Relaxed point defects in ZnGeN2 (Pna21)

Each is one defect in a periodic cell, named by the atoms that it adds and removes. Nearby atoms may have rearranged, and its site needn't be the most stable one. Unless it was free, the lattice is the bulk crystal's, which may come from another functional.

One N vacancy (Ge16N31Zn16, charge -3), loosely relaxed in r2SCAN:
63
Lattice="-5.4467 -6.425 5.1875 5.4467 -6.425 5.1875 -5.4467 6.425 5.1875" pbc="T T T"
Zn -0.491 -0.776 2.615
N -0.371 -3.927 4.484
N -3.123 0.697 4.475
N -3.255 -2.322 4.612
N -0.532 -0.912 4.632
Zn -5 -5.571 5.208
Zn 0.452 -5.643 5.176
Zn -2.306 -3.984 5.203
Zn 3.25 -4.016 5.213
Ge 0.423 -2.406 5.207
Ge -2.321 -0.826 5.2
Zn -5.024 0.773 5.189
Zn -2.28 2.394 5.182
Ge -5.039 4.033 5.2
Ge -5.078 -2.344 5.424
N -2.378 -7.133 7.059
N 3.053 -7.134 7.08
N 0.363 -2.496 7.074
N -2.271 -0.664 7.061
N -5.101 3.959 7.067
N -4.93 -5.6 7.231
N 0.463 -5.517 7.208
N 3.198 -4.132 7.233
N -4.896 0.974 7.204
N -2.205 2.341 7.216
N -2.284 -4.037 7.252
Zn -0.467 -7.258 7.738
Ge -5.78 -3.87 7.715
Zn -5.601 -0.956 7.724
Zn -3.181 -8.832 7.789
Zn 2.231 -8.845 7.8
Ge -3.182 -5.613 7.793
Ge 2.259 -5.603 7.797
Ge -0.48 -3.999 7.785
Zn -3.465 -2.259 7.798
Zn -0.43 -0.785 7.803
Ge -3.133 0.817 7.778
Ge -5.861 2.428 7.799
N -0.354 -10.359 9.601
N -0.558 -7.27 9.703
N -3.097 -5.71 9.666
N -5.859 -3.999 9.724
N -0.367 -3.917 9.653
N -8.519 0.712 9.657
N -3.094 0.715 9.654
N -3.253 -8.743 9.823
N -8.716 -2.312 9.811
N -5.977 -0.907 9.823
N -0.533 -0.88 9.829
N -3.217 -2.345 9.883
Ge -5.037 -2.457 10.339
Ge -2.269 -7.23 10.367
Zn -4.998 -5.643 10.376
Zn -2.265 -4.025 10.387
Ge -7.744 -0.811 10.384
Ge -2.315 -0.807 10.401
N -5.077 -2.513 12.218
N -2.229 -7.177 12.255
N -4.847 -5.575 12.394
N -2.181 -4.117 12.419
Zn -3.141 -8.857 12.957
Ge -3.075 -5.663 12.976
Ge -5.844 -4.045 12.956

One N vacancy (Ge16N31Zn16, charge -1), loosely relaxed in r2SCAN:
63
Lattice="-5.4467 -6.425 5.1875 5.4467 -6.425 5.1875 -5.4467 6.425 5.1875" pbc="T T T"
N -2.075 2.358 2.077
Zn -0.464 -0.801 2.61
N -0.375 -3.938 4.464
N -3.098 0.715 4.479
N -3.264 -2.306 4.609
N -0.537 -0.908 4.647
Zn -5.002 -5.569 5.213
Zn 0.455 -5.645 5.164
Zn -2.302 -3.991 5.168
Zn 3.236 -3.994 5.232
Ge 0.42 -2.416 5.192
Ge -2.323 -0.823 5.201
Zn -5.01 0.817 5.163
Zn -2.3 2.403 5.231
Ge -5.036 4.036 5.191
Ge -5.075 -2.214 5.304
N -2.351 -7.157 7.018
N 3.086 -7.13 7.075
N 0.368 -2.486 7.062
N -2.423 -0.781 7.087
N -5.087 3.913 7.06
N -4.924 -5.577 7.237
N 0.576 -5.473 7.188
N -2.219 -4.112 7.209
N -4.921 0.877 7.214
N -2.199 2.304 7.263
Zn -5.845 -0.911 7.647
Zn -0.436 -7.18 7.7
Zn -3.178 -8.843 7.78
Zn 2.252 -8.827 7.798
Ge -3.154 -5.647 7.768
Ge 2.367 -5.566 7.795
Ge -0.429 -4.008 7.773
Zn -3.337 -2.495 7.802
Zn -0.49 -0.812 7.795
Ge -3.146 0.79 7.806
Ge -5.877 2.39 7.784
Ge -5.673 -3.926 7.923
N -3.133 -5.698 9.644
N -0.382 -3.902 9.642
N -8.53 0.708 9.648
N -0.336 -10.277 9.697
N -0.586 -7.197 9.651
N -5.961 -0.939 9.741
N -3.081 0.727 9.674
N -3.253 -8.745 9.811
N -5.863 -4.003 9.822
N -8.71 -2.327 9.801
N -3.26 -2.322 9.837
N -0.533 -0.873 9.826
Ge -2.303 -7.208 10.331
Ge -7.741 -0.821 10.341
Zn -5.003 -5.664 10.43
Zn -2.276 -4.021 10.367
Ge -5.041 -2.453 10.408
Ge -2.311 -0.803 10.397
N -2.331 -7.154 12.216
N -5.08 -2.485 12.266
N -2.206 -4.116 12.401
N -4.928 -5.546 12.458
Zn -3.154 -8.861 12.949
Ge -3.137 -5.639 12.973
Ge -5.858 -3.998 13.028

One N vacancy (Ge16N31Zn16, charge +2, atomic moments summing to 0.6 μB), relaxed in r2SCAN:
63
Lattice="-5.4467 -6.425 5.1875 5.4467 -6.425 5.1875 -5.4467 6.425 5.1875" pbc="T T T"
Zn -0.612 -1.035 2.676
N -0.365 -3.928 4.469
N -3.089 0.723 4.476
N -3.244 -2.309 4.624
N -0.519 -0.886 4.632
Zn -5.002 -5.647 4.91
Zn 0.463 -5.617 5.187
Zn -2.259 -3.996 5.179
Zn 3.175 -4.009 5.179
Ge -5.017 -2.397 5.177
Ge 0.431 -2.417 5.198
Ge -2.31 -0.795 5.207
Zn -4.992 0.8 5.189
Zn -2.288 2.411 5.203
Ge -5.016 4.005 5.196
N -2.396 -7.13 7.055
N 3.089 -7.123 7.061
N -5.063 -2.501 7.055
N 0.371 -2.501 7.065
N -2.347 -0.709 7.069
N -5.066 3.91 7.063
N 0.517 -5.533 7.217
N -2.201 -4.073 7.211
N 3.249 -4.12 7.21
N -4.915 0.878 7.215
N -2.204 2.328 7.221
Zn -3.179 -8.843 7.795
Zn 2.247 -8.845 7.785
Zn -0.451 -7.215 7.793
Ge -3.062 -5.592 7.824
Ge 2.284 -5.621 7.807
Ge -0.409 -4.017 7.796
Ge -5.92 -3.923 7.833
Zn -3.169 -2.387 7.795
Zn -5.905 -0.78 7.791
Zn -0.46 -0.811 7.774
Ge -3.14 0.809 7.791
Ge -5.861 2.379 7.793
N -0.369 -10.346 9.657
N -3.088 -5.698 9.67
N -5.816 -3.923 9.672
N -0.369 -3.93 9.658
N -8.525 0.727 9.656
N -3.085 0.724 9.657
N -3.247 -8.745 9.817
N -0.529 -7.316 9.812
N -8.693 -2.319 9.808
N -3.244 -2.31 9.821
N -5.975 -0.891 9.814
N -0.522 -0.898 9.843
Ge -2.3 -7.246 10.386
Zn -4.994 -5.626 10.391
Zn -2.26 -3.99 10.386
Ge -5.012 -2.384 10.388
Ge -7.749 -0.807 10.367
Ge -2.309 -0.793 10.379
N -2.35 -7.142 12.25
N -5.093 -2.479 12.251
N -4.92 -5.527 12.424
N -2.192 -4.094 12.408
Zn -3.191 -8.816 12.974
Ge -3.13 -5.608 12.959
Ge -5.88 -4.006 12.959

One N vacancy (Ge16N31Zn16, charge -2, atomic moments summing to 0.6 μB), relaxed in r2SCAN:
63
Lattice="-5.4467 -6.425 5.1875 5.4467 -6.425 5.1875 -5.4467 6.425 5.1875" pbc="T T T"
N -2.154 2.329 2.062
Zn -0.478 -0.795 2.612
N -0.374 -3.932 4.474
N -3.11 0.707 4.474
N -3.258 -2.312 4.604
N -0.533 -0.909 4.639
Zn -5.001 -5.573 5.214
Zn 0.453 -5.643 5.171
Zn -2.304 -3.986 5.185
Zn 3.242 -4.004 5.223
Ge 0.422 -2.411 5.2
Ge -2.32 -0.823 5.195
Zn -5.017 0.793 5.174
Zn -2.294 2.399 5.208
Ge -5.038 4.035 5.194
Ge -5.072 -2.289 5.356
N -2.365 -7.143 7.043
N 3.069 -7.13 7.075
N 0.367 -2.491 7.069
N -2.351 -0.724 7.071
N -5.092 3.935 7.063
N -4.928 -5.597 7.238
N 0.52 -5.491 7.198
N -2.261 -4.065 7.232
N -4.909 0.929 7.208
N -2.201 2.321 7.24
Zn -0.451 -7.216 7.717
Zn -5.718 -0.939 7.688
Zn -3.178 -8.837 7.786
Zn 2.245 -8.836 7.794
Ge -3.168 -5.628 7.784
Ge 2.315 -5.581 7.793
Ge -0.46 -4.001 7.779
Ge -5.718 -3.903 7.826
Zn -3.424 -2.373 7.793
Zn -0.466 -0.799 7.794
Ge -3.141 0.804 7.791
Ge -5.869 2.41 7.791
N -0.344 -10.32 9.649
N -0.374 -3.91 9.648
N -0.567 -7.24 9.676
N -3.113 -5.705 9.659
N -8.526 0.711 9.654
N -3.087 0.723 9.663
N -3.252 -8.744 9.819
N -5.863 -4.002 9.773
N -8.713 -2.318 9.807
N -5.971 -0.921 9.79
N -0.534 -0.876 9.825
N -3.243 -2.333 9.857
Ge -2.28 -7.221 10.351
Zn -5 -5.654 10.404
Zn -2.272 -4.021 10.375
Ge -5.042 -2.455 10.377
Ge -7.744 -0.814 10.368
Ge -2.315 -0.805 10.396
N -2.269 -7.166 12.239
N -5.078 -2.5 12.243
N -4.888 -5.563 12.426
N -2.194 -4.117 12.409
Zn -3.147 -8.856 12.955
Ge -3.104 -5.653 12.975
Ge -5.85 -4.023 12.991

One Zn vacancy (Ge16N32Zn15, charge -1, atomic moments summing to 0.7 μB), loosely relaxed in r2SCAN:
63
Lattice="-5.4467 -6.425 5.1875 5.4467 -6.425 5.1875 -5.4467 6.425 5.1875" pbc="T T T"
Zn -0.434 -0.771 2.557
N -0.367 -3.921 4.476
N -3.083 0.715 4.47
N -3.24 -2.313 4.628
N -0.52 -0.89 4.628
Zn 0.444 -5.628 5.186
Zn -2.304 -4.026 5.202
Zn 3.201 -4.03 5.203
Ge -5.012 -2.416 5.205
Ge 0.423 -2.401 5.195
Ge -2.289 -0.806 5.197
Zn -4.976 0.799 5.199
Zn -2.258 2.42 5.186
Ge -5.011 4.019 5.206
N -2.354 -7.138 7.065
N 3.087 -7.143 7.064
N -5.083 -2.491 7.069
N 0.366 -2.493 7.065
N -2.355 -0.712 7.065
N -5.081 3.923 7.069
N 0.528 -5.531 7.222
N -2.198 -4.102 7.231
N 3.248 -4.102 7.231
N -4.926 0.893 7.229
N -2.2 2.315 7.216
N -4.928 -5.542 7.283
Zn -3.175 -8.833 7.783
Zn 2.267 -8.84 7.783
Zn -0.461 -7.228 7.78
Ge -3.179 -5.618 7.769
Ge 2.308 -5.616 7.787
Ge -5.846 -4.048 7.769
Ge -0.425 -4.017 7.786
Zn -3.184 -2.41 7.786
Zn -5.918 -0.806 7.8
Zn -0.436 -0.772 7.798
Ge -3.146 0.808 7.792
Ge -5.881 2.407 7.798
N -0.446 -10.251 9.629
N -8.422 0.736 9.624
N -3.068 -5.71 9.655
N -5.819 -3.921 9.658
N -0.353 -3.943 9.659
N -0.593 -1.02 9.743
N -3.098 0.716 9.659
N -3.248 -8.743 9.815
N -0.511 -7.307 9.816
N -8.69 -2.315 9.818
N -3.254 -2.324 9.817
N -5.969 -0.903 9.829
Ge -2.294 -7.228 10.382
Zn -4.975 -5.614 10.359
Zn -2.263 -4.016 10.371
Ge -5.032 -2.411 10.388
Ge -7.767 -0.776 10.379
Ge -2.306 -0.802 10.386
N -2.36 -7.145 12.243
N -5.077 -2.499 12.254
N -4.914 -5.529 12.402
N -2.202 -4.101 12.396
Zn -3.176 -8.835 12.972
Ge -3.14 -5.623 13.003
Ge -5.866 -4.024 12.991

One Ge vacancy (Ge15N32Zn16, charge -3, atomic moments summing to 0.7 μB), loosely relaxed in r2SCAN:
63
Lattice="-5.4467 -6.425 5.1875 5.4467 -6.425 5.1875 -5.4467 6.425 5.1875" pbc="T T T"
Zn -0.468 -0.785 2.61
N -0.352 -3.938 4.475
N -3.088 0.713 4.466
N -3.073 -2.348 4.559
N -0.499 -0.87 4.639
Zn 0.454 -5.635 5.188
Zn -4.986 -5.541 5.194
Zn -2.324 -3.99 5.209
Zn 3.252 -3.964 5.197
Ge 0.414 -2.4 5.195
Ge -2.321 -0.842 5.182
Zn -4.993 0.731 5.199
Zn -2.274 2.398 5.187
Ge -5.03 4.022 5.2
N -2.382 -7.15 7.06
N 3.089 -7.133 7.054
N 0.353 -2.501 7.069
N -2.338 -0.698 7.062
N -5.096 3.932 7.07
N -4.931 -5.534 7.229
N 0.534 -5.536 7.211
N -2.184 -4.132 7.237
N 3.244 -4.101 7.235
N -5.059 -2.468 7.198
N -4.923 0.907 7.229
N -2.225 2.327 7.194
Zn -3.223 -2.413 7.714
Zn -5.89 -0.84 7.71
Zn -3.182 -8.847 7.797
Zn 2.207 -8.828 7.83
Zn -0.445 -7.281 7.821
Ge -3.162 -5.625 7.799
Ge 2.308 -5.614 7.788
Ge -0.416 -4.037 7.797
Ge -5.837 -3.949 7.771
Zn -0.454 -0.78 7.79
Ge -3.144 0.811 7.793
Ge -5.88 2.404 7.798
N -0.444 -10.472 9.617
N -0.597 -7.162 9.733
N -3.134 -5.699 9.665
N -5.847 -3.957 9.683
N -0.352 -3.927 9.664
N -8.524 0.708 9.654
N -3.111 0.709 9.66
N -3.264 -8.737 9.82
N -8.704 -2.316 9.814
N -3.227 -2.327 9.828
N -5.98 -0.886 9.826
N -0.517 -0.894 9.822
Ge -5.03 -2.424 10.341
Ge -2.273 -7.228 10.369
Zn -5.007 -5.614 10.389
Zn -2.265 -4.023 10.369
Ge -7.746 -0.806 10.386
Ge -2.302 -0.803 10.377
N -2.378 -7.143 12.247
N -5.093 -2.515 12.216
N -4.91 -5.534 12.391
N -2.199 -4.113 12.398
Zn -3.174 -8.839 12.962
Ge -3.15 -5.621 12.973
Ge -5.882 -4.024 13.024

One interstitial N atom (Ge16N33Zn16, charge +1), loosely relaxed in r2SCAN:
65
Lattice="-5.4467 -6.425 5.1875 5.4467 -6.425 5.1875 -5.4467 6.425 5.1875" pbc="T T T"
Zn -0.466 -0.855 2.609
N -0.37 -3.919 4.472
N -3.101 0.7 4.466
N -3.254 -2.329 4.615
N -0.525 -0.903 4.622
Ge -5.047 -2.413 5.023
Zn -5.002 -5.632 5.154
Zn 0.46 -5.604 5.2
Zn -2.27 -4.02 5.184
Zn 3.161 -4.032 5.155
Ge 0.424 -2.408 5.203
Ge -2.297 -0.813 5.177
Zn -4.989 0.804 5.186
Zn -2.3 2.407 5.194
Ge -5.028 4.02 5.179
N -5.219 -2.767 6.946
N -2.303 -0.687 7.04
N -5.074 3.95 7.044
N -2.369 -7.148 7.075
N 3.089 -7.148 7.078
N 0.368 -2.51 7.067
N -4.912 -5.63 7.191
N 0.497 -5.558 7.213
N 3.187 -4.155 7.195
N -2.201 -4.108 7.22
N -4.901 0.989 7.19
N -2.214 2.315 7.203
Zn 2.238 -8.853 7.716
Zn -0.46 -7.262 7.714
Zn -3.185 -8.846 7.782
Ge 2.251 -5.658 7.792
Ge -3.145 -5.631 7.8
Ge -5.982 -4.279 7.821
Ge -0.409 -4.041 7.788
N -4.818 -1.973 7.841
Zn -0.403 -0.786 7.779
Ge -3.143 0.804 7.782
Ge -5.865 2.465 7.793
Zn -2.818 -2.364 7.921
Zn -6.018 -0.439 7.901
N -0.39 -10.372 9.585
N -5.846 -3.985 9.635
N -0.362 -3.932 9.649
N -3.107 0.689 9.647
N -3.091 -5.715 9.662
N -8.551 0.717 9.658
N -3.249 -8.753 9.817
N -0.533 -7.303 9.796
N -8.699 -2.323 9.805
N -0.525 -0.893 9.798
N -3.172 -2.35 9.882
N -6.012 -0.847 9.852
Ge -5.02 -2.409 10.215
Ge -2.308 -7.241 10.377
Zn -4.987 -5.648 10.383
Zn -2.237 -4.056 10.412
Ge -7.787 -0.808 10.403
Ge -2.282 -0.795 10.407
N -5.089 -2.511 12.143
N -2.351 -7.138 12.251
N -4.914 -5.537 12.387
N -2.191 -4.112 12.424
Ge -5.876 -4.016 12.896
Zn -3.172 -8.845 12.971
Ge -3.16 -5.609 12.979

One interstitial N atom (Ge16N33Zn16, charge +3), loosely relaxed in r2SCAN:
65
Lattice="-5.4467 -6.425 5.1875 5.4467 -6.425 5.1875 -5.4467 6.425 5.1875" pbc="T T T"
Zn -0.441 -0.799 2.59
N -3.563 -2.423 4.268
N -0.303 -3.917 4.479
N -3.091 0.707 4.496
N -0.396 -0.833 4.634
N -2.644 -2.425 4.957
Zn 0.487 -5.664 5.24
Zn -4.979 -5.641 5.235
Zn 3.099 -4.039 5.246
Ge 0.469 -2.402 5.246
Zn -4.983 0.794 5.249
Zn -2.291 2.477 5.213
Ge -5.023 4.011 5.236
Ge -5.468 -2.445 5.313
Zn -1.971 -4.404 5.351
Ge -1.971 -0.389 5.385
N -2.36 -7.142 7.082
N 3.105 -7.147 7.076
N -5.088 -2.497 7.086
N 0.365 -2.494 7.095
N -2.318 -0.67 7.141
N -5.074 3.934 7.097
N -4.917 -5.53 7.242
N -2.217 2.324 7.233
N 0.535 -5.539 7.266
N -2.178 -4.115 7.275
N 3.252 -4.116 7.25
N -4.926 0.889 7.257
Zn 2.255 -8.891 7.354
Zn -3.18 -8.822 7.812
Zn -0.468 -7.221 7.78
Ge -3.154 -5.635 7.81
Ge 2.312 -5.632 7.803
Ge -5.873 -4.052 7.827
Ge -0.387 -4.018 7.848
Zn -3.154 -2.415 7.782
Zn -5.923 -0.77 7.826
Ge -3.172 0.848 7.848
Ge -5.855 2.415 7.795
Zn -0.386 -0.809 7.871
N -0.415 -10.413 9.66
N -3.078 -5.675 9.668
N -5.833 -3.925 9.677
N -0.343 -3.942 9.701
N -8.543 0.695 9.686
N -3.099 0.72 9.696
N -3.225 -8.738 9.84
N -0.571 -7.286 9.823
N -8.713 -2.326 9.823
N -3.253 -2.307 9.829
N -5.992 -0.872 9.83
N -0.507 -0.895 9.856
Ge -2.361 -7.188 10.418
Zn -4.889 -5.516 10.428
Zn -2.232 -4.007 10.361
Ge -5.057 -2.386 10.355
Ge -7.767 -0.845 10.408
Ge -2.277 -0.793 10.381
N -5.132 -2.495 12.229
N -2.365 -7.142 12.276
N -4.917 -5.526 12.441
N -2.184 -4.128 12.426
Zn -3.173 -8.844 12.995
Ge -3.141 -5.626 13.01
Ge -5.893 -4.025 12.962

One interstitial N atom (Ge16N33Zn16, charge -3), relaxed in r2SCAN:
65
Lattice="-5.4467 -6.425 5.1875 5.4467 -6.425 5.1875 -5.4467 6.425 5.1875" pbc="T T T"
N -2.162 2.317 2.07
Zn -0.359 -0.792 2.582
N -0.328 -3.914 4.314
N -3.013 0.724 4.517
N -3.259 -2.299 4.589
N -0.517 -0.924 4.614
Zn -2.321 -4.001 4.96
Ge -4.967 4.003 5.139
Zn -4.999 -5.654 5.167
Zn 3.182 -4.042 5.239
Ge 0.412 -2.457 5.162
Ge -5.031 -2.419 5.176
Ge -2.275 -0.816 5.202
Zn -4.953 0.773 5.157
Zn -2.275 2.5 5.181
Zn 0.367 -5.6 5.255
N -1.69 -5.192 6.291
N 0.31 -2.588 7.019
N -5.121 -2.476 7.035
N -5.104 3.914 7.005
N 3.177 -7.131 7.113
N -2.37 -0.705 7.062
N -2.45 -7.35 7.188
N -4.864 -5.518 7.189
N -4.933 0.845 7.194
N -2.218 2.28 7.212
N 0.629 -5.605 7.286
Zn 2.273 -8.846 7.701
Ge -3.001 -5.542 7.705
Ge -0.598 -4.14 7.676
Ge -5.89 2.387 7.674
Zn -3.251 -8.949 7.817
Zn -0.505 -7.231 7.776
Ge 2.358 -5.626 7.845
Ge -5.817 -4.027 7.786
Zn -0.474 -0.881 7.772
Zn -5.976 -0.809 7.79
Ge -3.17 0.799 7.803
Zn -3.304 -2.241 7.881
N -2.372 -3.828 8.184
N -8.673 0.697 9.48
N -0.184 -3.976 9.631
N -0.383 -10.367 9.65
N -3.133 -5.846 9.656
N -5.795 -3.918 9.653
N -3.1 0.745 9.67
N -3.249 -8.842 9.838
N -0.522 -7.342 9.813
N -8.632 -2.202 9.835
N -5.988 -0.887 9.788
N -0.553 -0.916 9.795
N -3.337 -2.176 9.96
Zn -2.236 -4.011 10.18
Ge -2.322 -7.299 10.345
Zn -4.977 -5.636 10.317
Ge -5.079 -2.365 10.417
Ge -2.307 -0.761 10.431
Ge -7.687 -0.554 10.524
N -2.391 -7.205 12.209
N -4.996 -5.569 12.342
N -2.229 -4.137 12.298
N -5.112 -2.528 12.281
Ge -3.199 -5.665 12.853
Zn -3.232 -8.86 13.015
Ge -5.898 -4.055 12.969

One interstitial N atom (Ge16N33Zn16, charge +2, atomic moments summing to 0.8 μB), loosely relaxed in r2SCAN:
65
Lattice="-5.4467 -6.425 5.1875 5.4467 -6.425 5.1875 -5.4467 6.425 5.1875" pbc="T T T"
Zn -0.456 -0.845 2.602
N -0.371 -3.925 4.471
N -3.098 0.698 4.47
N -3.24 -2.336 4.609
N -0.525 -0.902 4.619
Ge -5.04 -2.418 4.876
Zn -4.994 -5.645 5.167
Zn 0.46 -5.606 5.201
Zn -2.263 -4.031 5.186
Zn 3.156 -4.027 5.17
Ge 0.422 -2.411 5.199
Ge -2.293 -0.813 5.179
Zn -4.989 0.802 5.189
Zn -2.318 2.412 5.192
Ge -5.035 4.014 5.181
N -5.211 -2.732 6.849
N -5.076 3.943 7.047
N -2.379 -7.147 7.072
N 3.094 -7.146 7.076
N 0.366 -2.509 7.063
N -2.321 -0.706 7.05
N -4.908 -5.572 7.204
N 0.512 -5.556 7.212
N -2.186 -4.115 7.221
N 3.206 -4.139 7.21
N -4.918 0.951 7.207
N -2.226 2.307 7.197
N -4.734 -1.883 7.553
Zn 2.278 -8.858 7.725
Zn -0.482 -7.227 7.725
Zn -3.189 -8.847 7.788
Ge 2.262 -5.657 7.798
Ge -3.136 -5.625 7.806
Ge -0.394 -4.041 7.789
Zn -0.399 -0.795 7.784
Ge -3.15 0.803 7.791
Ge -5.869 2.457 7.794
Ge -5.99 -4.263 7.868
Zn -2.764 -2.393 7.955
Zn -6.068 -0.436 7.953
N -0.4 -10.401 9.585
N -3.09 -5.718 9.664
N -5.827 -3.938 9.66
N -0.369 -3.939 9.652
N -8.546 0.711 9.656
N -3.106 0.697 9.652
N -3.249 -8.757 9.819
N -0.54 -7.305 9.794
N -8.709 -2.326 9.804
N -0.534 -0.898 9.801
N -3.219 -2.341 9.878
N -6 -0.886 9.864
Ge -2.316 -7.245 10.382
Zn -4.982 -5.652 10.377
Zn -2.241 -4.057 10.412
Ge -5.023 -2.407 10.365
Ge -7.794 -0.819 10.402
Ge -2.29 -0.79 10.406
N -5.091 -2.514 12.232
N -2.357 -7.14 12.256
N -4.922 -5.546 12.379
N -2.193 -4.117 12.418
Ge -5.9 -4.054 12.907
Zn -3.189 -8.838 12.973
Ge -3.168 -5.608 12.978

One interstitial N atom (Ge16N33Zn16, charge -2, atomic moments summing to 0.8 μB), loosely relaxed in r2SCAN:
65
Lattice="-5.4467 -6.425 5.1875 5.4467 -6.425 5.1875 -5.4467 6.425 5.1875" pbc="T T T"
Zn -0.37 -0.797 2.585
N -0.325 -3.925 4.331
N -3.024 0.709 4.502
N -3.259 -2.304 4.591
N -0.512 -0.922 4.617
Zn -2.306 -3.998 4.947
Ge -5.004 3.987 5.149
Zn -4.99 -5.652 5.174
Zn 3.182 -4.047 5.221
Ge 0.415 -2.455 5.166
Ge -5.033 -2.417 5.17
Ge -2.276 -0.821 5.198
Zn -4.954 0.759 5.155
Zn -2.264 2.443 5.183
Zn 0.37 -5.599 5.264
N -1.685 -4.984 6.435
N 0.323 -2.559 7.029
N -5.142 -2.468 7.03
N -5.095 3.912 7.011
N -2.441 -7.305 7.116
N 3.174 -7.147 7.099
N -2.359 -0.689 7.057
N -4.868 -5.519 7.194
N 3.288 -4.12 7.241
N -4.927 0.849 7.191
N -2.21 2.294 7.213
N 0.633 -5.585 7.286
Zn 2.272 -8.846 7.711
Ge -3.032 -5.557 7.721
Ge -0.553 -4.093 7.718
Ge -5.88 2.384 7.686
Zn -3.23 -8.919 7.804
Zn -0.496 -7.212 7.755
Ge 2.364 -5.638 7.828
Ge -5.823 -4.024 7.782
Zn -0.467 -0.858 7.769
Zn -5.967 -0.795 7.796
Ge -3.164 0.809 7.8
Zn -3.34 -2.193 7.857
N -2.413 -3.789 8.148
N -8.62 0.665 9.532
N -3.115 -5.833 9.645
N -0.371 -10.375 9.651
N -0.246 -3.989 9.65
N -5.793 -3.92 9.652
N -3.108 0.729 9.668
N -3.246 -8.829 9.826
N -0.527 -7.344 9.795
N -8.672 -2.294 9.8
N -6.009 -0.883 9.814
N -0.542 -0.918 9.793
N -3.321 -2.21 9.935
Zn -2.261 -4.026 10.214
Zn -4.971 -5.638 10.33
Ge -2.312 -7.298 10.353
Ge -5.072 -2.376 10.417
Ge -2.3 -0.772 10.419
Ge -7.767 -0.742 10.436
N -2.385 -7.202 12.217
N -2.225 -4.142 12.323
N -5.107 -2.518 12.277
N -4.971 -5.559 12.361
Ge -3.183 -5.669 12.884
Zn -3.223 -8.882 12.973
Ge -5.888 -4.046 12.971

One interstitial Zn atom (Ge16N32Zn17, charge +1, atomic moments summing to 0.7 μB), loosely relaxed in r2SCAN:
65
Lattice="-5.4467 -6.425 5.1875 5.4467 -6.425 5.1875 -5.4467 6.425 5.1875" pbc="T T T"
Zn -0.49 -0.798 2.613
N -0.404 -3.934 4.476
N -3.108 0.718 4.47
N -3.307 -2.266 4.6
N -0.545 -0.901 4.626
Zn 0.667 -5.623 4.817
Zn -2.405 -3.907 5.082
Zn -5.033 -5.618 5.203
Zn 3.195 -3.993 5.198
Ge -5.061 -2.401 5.217
Ge 0.394 -2.405 5.211
Ge -2.313 -0.796 5.184
Zn -4.998 0.794 5.209
Zn -2.265 2.389 5.184
Ge -5.061 4.018 5.243
Zn -1.12 -5.619 6.169
N -2.381 -7.113 7.036
N -2.358 -0.731 7.043
N 3.068 -7.136 7.054
N -5.091 -2.498 7.075
N 0.343 -2.469 7.082
N -5.082 3.948 7.097
N -4.975 -5.527 7.226
N -2.192 -4.144 7.239
N 3.227 -4.103 7.214
N -2.195 2.35 7.199
N 0.488 -5.499 7.332
N -4.916 0.899 7.258
Ge -3.099 0.816 7.725
Zn -3.188 -8.85 7.811
Zn 2.248 -8.821 7.764
Ge 2.295 -5.615 7.79
Ge -5.9 -4.006 7.799
Zn -3.203 -2.397 7.782
Zn -5.925 -0.801 7.76
Zn -0.468 -0.78 7.797
Ge -5.893 2.421 7.775
Zn -0.436 -7.323 7.906
Ge -3.244 -5.625 7.852
Ge -0.41 -3.926 7.923
N -2.942 0.72 9.591
N -0.37 -10.342 9.656
N -3.135 -5.713 9.694
N -5.829 -3.923 9.659
N -8.585 0.696 9.654
N -3.274 -8.752 9.831
N -0.42 -3.925 9.756
N -8.763 -2.411 9.778
N -3.267 -2.312 9.805
N -6.025 -0.891 9.82
N -0.518 -0.902 9.822
N -0.561 -7.31 9.87
Ge -7.874 -0.915 10.297
Ge -2.342 -7.236 10.408
Zn -5.042 -5.627 10.394
Zn -2.331 -4.011 10.407
Ge -5.042 -2.406 10.382
Ge -2.284 -0.828 10.383
N -5.09 -2.496 12.246
N -2.381 -7.14 12.268
N -4.951 -5.527 12.407
N -2.227 -4.102 12.428
Zn -3.2 -8.85 12.936
Ge -3.181 -5.619 12.969
Ge -5.875 -4.014 12.979

One interstitial Ge atom (Ge17N32Zn16, charge +4), loosely relaxed in r2SCAN:
65
Lattice="-5.4467 -6.425 5.1875 5.4467 -6.425 5.1875 -5.4467 6.425 5.1875" pbc="T T T"
Zn -0.481 -0.9 2.728
N -0.333 -3.966 4.509
N -3.068 0.704 4.495
N -3.224 -2.351 4.663
N -0.504 -0.898 4.703
Zn 0.565 -5.596 5.208
Zn -2.22 -4.014 5.233
Ge -4.987 -2.396 5.23
Ge 0.442 -2.429 5.201
Ge -2.298 -0.824 5.201
Zn -4.953 0.78 5.228
Zn -2.19 2.355 5.181
Zn 3.125 -3.878 5.267
Ge -4.878 3.836 5.26
Ge -4.389 -6.269 5.775
N -2.851 -7.086 6.844
N -5.044 -2.484 7.084
N 0.424 -2.527 7.07
N -2.342 -0.715 7.071
N -5.1 3.875 7.103
N 3.117 -7.154 7.156
N 0.575 -5.523 7.216
N 3.266 -4.106 7.234
N -4.901 0.886 7.248
N -2.213 2.364 7.199
N -2.147 -4.104 7.256
N -7.653 2.302 7.289
N -4.895 -5.499 7.359
Zn -0.426 -0.866 7.525
Zn 2.3 -8.865 7.848
Zn -3.214 -8.844 7.815
Ge 2.342 -5.605 7.832
Ge -5.883 -3.953 7.805
Ge -0.371 -4.022 7.805
Zn -3.136 -2.403 7.791
Zn -5.876 -0.784 7.752
Ge -3.131 0.814 7.757
Ge -5.871 2.361 7.839
Zn -0.205 -7.182 7.903
Ge -3.061 -5.539 7.948
Zn -0.749 0.822 9.321
N -0.433 -10.193 9.572
N -2.845 0.693 9.645
N -0.331 -3.961 9.666
N -5.741 -3.919 9.663
N -8.519 0.65 9.7
N -3.25 -8.695 9.811
N -0.508 -7.307 9.844
N -3.057 -5.694 9.762
N -8.594 -2.381 9.799
N -3.129 -2.353 9.824
N -5.82 -0.862 9.792
N -0.322 -0.904 10.07
Ge -4.916 -2.404 10.333
Ge -7.561 -0.915 10.305
Ge -2.276 -7.232 10.438
Zn -4.987 -5.627 10.402
Zn -2.188 -4.029 10.461
Ge -2.283 -0.888 10.526
N -5.029 -2.379 12.19
N -2.36 -7.13 12.301
N -4.985 -5.472 12.504
Ge -5.889 -3.82 12.869
Zn -3.153 -8.841 12.977
Ge -3.178 -5.611 12.988
